Relaxed surfaces of ZnC2O4 (P21/c)

Miller indices refer to the conventional cell with roughly a = 5.3 Å, b = 5.0 Å, c = 6.1 Å, beta = 119.7°. A slab's termination, or an adsorbate's site, needn't be the most stable one. Unless it was free, the lattice is the bulk crystal's, which may come from another functional.

A (001) slab (8 C, 16 O and 4 Zn atoms), relaxed in r2SCAN+rVV10:
28
Lattice="5.0031 0 0 0 5.3305 0 0 0 23.6944" pbc="T T F"
O 1.518 3.129 6.948
O 1.569 0.037 7.019
C 1.989 4.221 7.324
Zn 2.298 1.56 8.002
C 3.191 4.147 8.29
O 3.63 2.998 8.544
O 3.619 5.235 8.771
O 1.021 1.603 9.627
O 1.094 3.824 9.866
C 0.588 2.708 10.081
Zn 4.937 5.32 10.509
C 4.345 2.637 10.985
O 3.852 1.506 11.194
O 3.906 3.725 11.446
O 1.404 0.099 12.249
O 1.35 2.318 12.5
C 1.843 1.187 12.71
Zn 2.436 3.835 13.185
C 3.089 1.116 13.613
O 3.596 5.33 13.828
O 3.522 2.221 14.067
O 1.117 3.92 14.924
O 1.128 0.826 15.151
C 0.69 5.007 15.404
Zn 4.799 2.263 15.693
C 4.491 4.933 16.37
O 4.019 0.695 16.746
O 4.07 3.787 16.675

A (010) slab (12 C, 24 O and 6 Zn atoms), relaxed in r2SCAN+rVV10:
42
Lattice="5.3305 0 0 2.3171 5.2731 0 0 0 28.6636" pbc="T T F"
O 1.498 0.682 6.892
O 3.732 0.84 6.928
C 2.637 0.405 7.342
Zn 5.315 0.265 8.051
C 5.027 4.703 8.538
O 3.941 4.262 9.008
O 6.181 4.427 8.954
O 5.43 1.68 9.546
O 2.326 1.881 9.494
C 1.205 2.149 9.962
Zn 3.816 2.709 10.519
C 6.459 3.13 11.148
O 5.325 3.376 11.616
O 2.216 3.609 11.571
O 1.495 0.728 11.99
O 3.717 0.966 12.034
C 2.631 0.497 12.465
Zn 5.324 0.041 13.077
C 5.014 4.823 13.681
O 3.925 4.356 14.112
O 6.147 4.59 14.159
O 2.323 1.953 14.505
O 5.431 1.72 14.551
C 1.191 2.187 14.983
Zn 3.817 2.678 15.587
C 6.454 3.134 16.198
O 2.21 3.603 16.63
O 5.318 3.364 16.673
O 1.501 0.74 17.047
O 3.723 0.973 17.093
C 2.635 0.493 17.516
Zn 5.323 0.072 18.144
C 5.029 4.785 18.702
O 3.923 4.316 19.117
O 6.15 4.517 19.17
O 5.447 1.626 19.656
O 2.357 1.791 19.71
C 1.203 2.066 20.126
Zn 3.809 2.901 20.612
C 6.46 3.042 21.322
O 2.226 3.476 21.736
O 5.321 3.318 21.772

A (011) slab (12 C, 24 O and 6 Zn atoms), relaxed in r2SCAN+rVV10:
42
Lattice="5.3305 0 0 2.3171 7.2689 0 0 0 23.9983" pbc="T T F"
O 5.399 7.184 7.005
O 5.308 0.072 7.069
C 6.5 7.172 7.594
O 6.803 4.649 7.923
C 2.617 4.179 8.117
O 3.707 4.81 8.104
Zn 3.828 7.073 8.251
C 2.7 2.68 8.432
O 1.611 2.056 8.501
O 3.848 2.212 8.615
Zn 5.337 3.505 8.583
C 6.453 6.96 9.131
O 5.317 6.778 9.638
O 7.544 6.991 9.772
O 5.419 3.697 10.62
O 2.311 3.913 10.72
C 1.197 3.732 11.24
O 1.5 1.258 11.662
C 2.631 0.761 11.866
O 3.719 1.403 11.862
Zn 0 0 11.999
Zn 3.824 3.634 11.999
O 3.928 5.866 12.136
C 5.017 6.508 12.132
O 6.147 6.011 12.336
C 6.451 3.537 12.758
O 5.336 3.356 13.279
O 2.228 3.572 13.379
O 0.103 0.278 14.227
O 2.33 0.491 14.36
C 1.194 0.309 14.867
Zn 2.311 3.764 15.416
O 3.8 5.057 15.383
O 6.036 5.213 15.498
C 4.948 4.589 15.567
Zn 3.819 0.196 15.747
O 3.941 2.459 15.895
C 5.03 3.09 15.881
O 0.845 2.62 16.075
C 1.148 0.097 16.404
O 2.34 7.197 16.929
O 2.248 0.085 16.994

A (001) slab (12 C, 24 O and 6 Zn atoms), relaxed in r2SCAN+rVV10 with the first 20 atoms held:
42
Lattice="5.0031 0 0 0 5.3305 0 0 0 28.9675" pbc="T T F"
C 4.385 2.632 10.988
O 3.895 1.501 11.205
O 3.949 3.722 11.451
O 1.447 0.102 12.243
O 1.394 2.323 12.489
C 1.883 1.192 12.706
Zn 2.502 3.824 13.165
C 3.12 1.125 13.625
O 3.609 5.325 13.842
O 3.556 2.215 14.088
O 1.054 3.926 14.88
O 1.108 0.816 15.126
C 0.618 5.016 15.343
Zn 0 2.317 15.802
C 4.385 4.949 16.261
O 3.895 3.818 16.478
O 3.949 0.708 16.724
O 1.447 2.419 17.516
O 1.394 4.64 17.762
C 1.883 3.509 17.979
O 1.559 3.133 6.944
O 1.612 0.04 7.016
C 2.03 4.225 7.322
Zn 2.335 1.564 7.997
C 3.229 4.149 8.293
O 3.665 2.998 8.546
O 3.657 5.235 8.775
O 1.057 1.6 9.623
O 1.129 3.822 9.864
C 0.624 2.704 10.079
Zn 4.981 5.318 10.515
Zn 2.479 0.823 18.452
C 3.125 3.436 18.888
O 3.631 2.319 19.103
O 3.558 4.541 19.344
O 1.155 0.906 20.192
O 1.164 3.143 20.421
C 0.728 1.992 20.675
Zn 4.836 4.577 20.97
C 4.532 1.916 21.645
O 4.114 0.77 21.952
O 4.06 3.008 22.023

A (011) slab (20 C, 40 O and 10 Zn atoms), relaxed in r2SCAN+rVV10 with the first 26 atoms held:
70
Lattice="5.3305 0 0 2.3171 7.2689 0 0 0 31.2571" pbc="T T F"
O 3.926 5.874 12.129
C 5.016 6.51 12.132
O 6.147 6.016 12.337
C 6.456 3.542 12.764
O 5.325 3.362 13.268
O 2.215 3.578 13.399
O 0.102 0.247 14.229
O 2.323 0.463 14.359
C 1.192 0.283 14.864
O 3.818 5.078 15.29
C 4.949 4.584 15.496
O 6.039 5.22 15.499
Zn 3.824 0.191 15.629
Zn 2.317 3.825 15.629
O 3.926 2.43 15.759
C 5.016 3.066 15.761
O 6.147 2.572 15.967
C 1.125 0.098 16.393
O 2.311 7.188 16.898
O 2.215 0.134 17.028
O 2.419 4.073 17.858
O 4.64 4.288 17.989
C 3.509 4.109 18.493
O 3.818 1.635 18.92
C 4.949 1.141 19.125
O 0.708 1.776 19.128
O 5.309 0.081 7.046
O 5.401 7.195 6.979
C 6.5 7.185 7.571
O 6.8 4.665 7.934
C 2.615 4.195 8.124
O 3.704 4.827 8.109
Zn 3.832 7.086 8.221
C 2.698 2.694 8.427
O 1.611 2.068 8.492
O 3.848 2.224 8.602
Zn 5.334 3.523 8.602
C 6.45 6.978 9.108
O 5.317 6.798 9.617
O 7.544 7.008 9.748
O 5.421 3.703 10.623
O 2.315 3.915 10.724
C 1.198 3.734 11.244
O 1.498 1.257 11.659
C 2.63 0.76 11.858
O 3.719 1.4 11.855
Zn 2.312 7.254 11.905
Zn 3.804 3.642 12.039
Zn 6.16 4.009 19.219
Zn 2.322 0.397 19.352
O 6.246 6.251 19.402
C 7.335 6.89 19.399
O 3.136 6.394 19.598
C 3.436 3.916 20.013
O 2.319 3.736 20.533
O 4.544 3.948 20.634
O 2.421 0.642 21.509
O 4.647 0.853 21.64
C 3.515 0.673 22.15
Zn 4.631 4.128 22.656
O 6.117 5.426 22.655
C 1.936 4.957 22.83
O 3.023 5.583 22.765
Zn 0.802 0.565 23.036
O 0.93 2.824 23.148
C 2.02 3.455 23.133
O 3.165 2.985 23.323
C 3.464 0.466 23.686
O 2.339 0.301 24.211
O 4.564 0.456 24.278
